Relaxed structures: P63/mmc Mg(0001) on P4/mmm MnPt(101)

3 cells of Mg(0001) on 1 of MnPt(101), with [01-10] along [1-1-1]; the film is strained by +3.9% and −2.1% in the plane and −0.4% along its normal. The learned potential PET-MAD placed the film on the substrate, for up to three pairs of terminations. DFT then relaxed up to 6 Å on each side of the interface, with the rest of the substrate held and the rest of the film rigid, and the same atoms of each slab alone.

The strained slab of P63/mmc Mg(0001) alone (Mg15), relaxed in r2SCAN+rVV10:
15
Lattice="5.4112 0 0 2.4604 4.8195 0 0 0 24" pbc="T T F"
Mg 4.685 1.296 6.754
Mg 1.897 2.902 6.754
Mg 4.521 4.509 6.753
Mg 2.843 1.347 9.386
Mg 5.467 2.954 9.385
Mg 2.68 4.56 9.386
Mg 4.686 1.29 11.997
Mg 1.899 2.896 11.997
Mg 4.523 4.503 11.997
Mg 2.847 1.343 14.58
Mg 5.47 2.95 14.58
Mg 2.683 4.556 14.58
Mg 4.687 1.291 17.183
Mg 1.899 2.897 17.183
Mg 4.523 4.504 17.183
